Relaxed point defects in ScMo2Ru2Ti2 (R-3m)

Each is one defect in a periodic cell, named by the atoms that it adds and removes. Nearby atoms may have rearranged, and its site needn't be the most stable one. Unless it was free, the lattice is the bulk crystal's, which may come from another functional.

One Sc vacancy (Mo14Ru14Sc6Ti14), relaxed in r2SCAN:
48
Lattice="-2.1803 -6.294 6.6021 -6.5409 -1.2588 -6.6021 4.3606 -5.0352 -6.6021" pbc="T T T"
Mo -2.18 -6.294 -10.329
Ti -4.349 -7.559 -8.435
Ti 0 -7.54 -8.435
Ti -2.191 -3.783 -8.435
Ru -2.18 -6.294 -7.599
Sc -2.183 -8.823 -6.603
Sc -4.369 -5.027 -6.603
Sc 0.011 -5.031 -6.603
Ru -2.201 -11.343 -5.612
Ru -4.359 -7.554 -5.596
Ru 0.001 -7.551 -5.596
Ru -6.543 -3.752 -5.612
Ru -2.182 -3.777 -5.596
Ru 2.203 -3.787 -5.612
Ti -4.358 -10.124 -4.826
Ti -2.18 -6.294 -4.781
Ti 2.226 -6.265 -4.826
Ti -4.408 -2.493 -4.826
Mo -6.551 -8.809 -3.671
Mo -2.177 -8.821 -3.679
Mo 2.183 -8.821 -3.671
Mo -4.371 -5.033 -3.679
Mo 0.007 -5.028 -3.679
Mo -2.173 -1.251 -3.671
Mo -2.187 -11.337 -2.931
Mo -4.368 -7.56 -2.924
Mo 0.01 -7.555 -2.924
Mo -6.544 -3.766 -2.931
Mo -2.183 -3.767 -2.924
Mo 2.19 -3.779 -2.931
Ti 0.048 -10.095 -1.776
Ti -6.587 -6.323 -1.776
Ti -2.18 -6.294 -1.821
Ti -0.002 -2.464 -1.776
Ru -6.563 -8.801 -0.99
Ru -2.178 -8.811 -1.006
Ru 2.182 -8.836 -0.99
Ru -4.361 -5.037 -1.006
Ru -0.001 -5.033 -1.006
Ru -2.16 -1.245 -0.99
Sc -4.372 -7.556 0.001
Sc 0.009 -7.56 0.001
Sc -2.178 -3.765 0.001
Ru -2.18 -6.294 0.997
Ti -2.169 -8.805 1.833
Ti -4.36 -5.048 1.833
Ti -0.012 -5.029 1.833
Mo -2.18 -6.294 3.727

One Ti vacancy (Mo14Ru14Sc7Ti13), relaxed in r2SCAN:
48
Lattice="-2.1803 -6.294 6.6021 -6.5409 -1.2588 -6.6021 4.3606 -5.0352 -6.6021" pbc="T T T"
Mo -2.174 -6.283 -10.297
Ti -0.013 -7.547 -8.423
Ti -2.196 -3.778 -8.425
Ru -2.13 -6.265 -7.601
Ru -4.362 -2.55 -7.574
Sc -0.007 -5.029 -6.57
Sc -6.539 -1.272 -6.593
Sc -2.308 -8.688 -6.532
Sc -4.314 -5.199 -6.529
Ru -2.194 -11.293 -5.601
Ru 0.007 -7.567 -5.586
Ru -6.515 -3.803 -5.593
Ru 2.184 -3.751 -5.591
Ru -2.182 -3.748 -5.594
Ti -4.369 -10.089 -4.751
Ti 2.168 -6.294 -4.777
Ti -4.351 -2.534 -4.788
Ru -2.217 -6.312 -4.584
Mo -2.168 -8.799 -3.658
Mo 2.172 -8.812 -3.69
Mo -4.355 -5.022 -3.659
Mo -0.038 -5.042 -3.705
Mo -2.178 -1.259 -3.685
Mo -6.566 -8.822 -3.638
Mo -4.411 -7.572 -3.004
Mo -2.178 -11.338 -2.917
Mo 0.022 -7.561 -2.918
Mo -6.557 -3.756 -2.906
Mo 2.193 -3.79 -2.897
Mo -2.189 -3.742 -2.928
Ti 2.174 -6.284 -1.887
Ti -0.006 -10.065 -1.815
Ti -6.549 -6.276 -1.815
Ti -2.184 -6.295 -1.784
Ti 0.015 -2.532 -1.817
Ru -0.03 -5.023 -1.053
Ru -2.162 -8.786 -1.003
Ru 2.184 -8.839 -1.019
Ru -4.386 -5.009 -1.007
Ru -2.183 -1.255 -0.993
Sc -4.374 -7.532 -0.019
Sc 0.12 -7.481 0.035
Sc -2.176 -3.772 -0.002
Ru -2.16 -6.291 0.986
Ti -2.182 -8.801 1.822
Ti -4.381 -5.017 1.817
Ti -0.016 -5.022 1.86
Mo -2.195 -6.295 3.688

One Mo vacancy (Mo13Ru14Sc7Ti14), relaxed in r2SCAN:
48
Lattice="-2.1803 -6.294 6.6021 -6.5409 -1.2588 -6.6021 4.3606 -5.0352 -6.6021" pbc="T T T"
Sc -2.18 -6.294 -13.097
Ti -4.349 -7.55 -8.41
Ti -0.008 -7.544 -8.41
Ti -2.184 -3.788 -8.41
Ru -2.18 -6.294 -7.612
Sc -2.182 -8.796 -6.616
Sc -4.347 -5.041 -6.616
Sc -0.012 -5.044 -6.616
Ru -2.156 -11.312 -5.598
Ru -4.369 -7.556 -5.602
Ru 0.007 -7.559 -5.602
Ru -6.538 -3.806 -5.598
Ru -2.179 -3.767 -5.602
Ru 2.153 -3.764 -5.598
Ti -4.359 -10.079 -4.757
Ti -2.18 -6.294 -4.786
Ti 2.187 -6.288 -4.757
Ti -4.369 -2.515 -4.757
Mo -6.53 -8.823 -3.669
Mo -2.195 -8.829 -3.684
Mo 2.185 -8.796 -3.669
Mo -4.369 -5.014 -3.684
Mo 0.023 -5.039 -3.684
Mo -2.196 -1.262 -3.669
Mo -2.217 -11.351 -2.997
Mo 2.217 -3.798 -2.997
Mo -6.541 -3.734 -2.997
Mo -4.361 -7.55 -2.923
Mo -0.002 -7.554 -2.923
Mo -2.178 -3.778 -2.923
Ti -0.006 -10.086 -1.818
Ti -6.552 -6.281 -1.818
Ti -2.18 -6.294 -1.838
Ti 0.016 -2.515 -1.818
Ru -6.544 -8.806 -0.989
Ru -2.187 -8.811 -1.009
Ru 2.177 -8.818 -0.989
Ru -4.356 -5.029 -1.009
Ru 0.003 -5.042 -1.009
Ru -2.173 -1.259 -0.989
Sc -4.356 -7.552 0.002
Sc -0.003 -7.55 0.002
Sc -2.182 -3.78 0.002
Ru -2.18 -6.294 1.009
Ti -2.186 -8.808 1.839
Ti -4.354 -5.032 1.839
Ti 0 -5.042 1.839
Mo -2.18 -6.294 3.709

One Ru vacancy (Mo14Ru13Sc7Ti14), relaxed in r2SCAN:
48
Lattice="-2.1803 -6.294 6.6021 -6.5409 -1.2588 -6.6021 4.3606 -5.0352 -6.6021" pbc="T T T"
Sc -2.18 -6.294 -13.2
Mo -2.18 -6.294 -10.208
Ti -4.366 -7.552 -8.461
Ti 0.002 -7.558 -8.461
Ti -2.176 -3.772 -8.461
Sc -2.185 -8.682 -6.649
Sc -4.246 -5.096 -6.649
Sc -0.11 -5.105 -6.649
Ru -2.182 -11.297 -5.634
Ru -4.392 -7.57 -5.585
Ru 0.031 -7.572 -5.585
Ru -6.512 -3.791 -5.634
Ru 2.153 -3.794 -5.634
Ru -2.179 -3.74 -5.585
Ti -4.357 -10.074 -4.795
Ti -2.18 -6.294 -4.752
Ti 2.181 -6.289 -4.795
Ti -4.365 -2.519 -4.795
Mo -6.549 -8.808 -3.693
Mo -2.182 -8.797 -3.704
Mo 2.182 -8.82 -3.693
Mo -4.348 -5.041 -3.704
Mo -0.011 -5.043 -3.704
Mo -2.174 -1.254 -3.693
Mo -2.156 -11.312 -2.962
Mo -6.539 -3.806 -2.962
Mo 2.153 -3.763 -2.962
Mo -4.367 -7.558 -2.921
Mo 0.008 -7.555 -2.921
Mo -2.182 -3.768 -2.921
Ti -0.008 -10.084 -1.832
Ti -6.548 -6.28 -1.832
Ti -2.18 -6.294 -1.838
Ti 0.016 -2.518 -1.832
Ru -6.531 -8.83 -1.005
Ru -2.19 -8.837 -1.016
Ru 2.191 -8.794 -1.005
Ru -4.378 -5.014 -1.016
Ru 0.027 -5.031 -1.016
Ru -2.201 -1.258 -1.005
Sc -0.007 -7.563 -0.02
Sc -4.366 -7.542 -0.02
Sc -2.168 -3.777 -0.02
Ru -2.18 -6.294 0.986
Ti -2.183 -8.821 1.8
Ti -4.367 -5.028 1.8
Ti 0.009 -5.033 1.8
Mo -2.18 -6.294 3.674
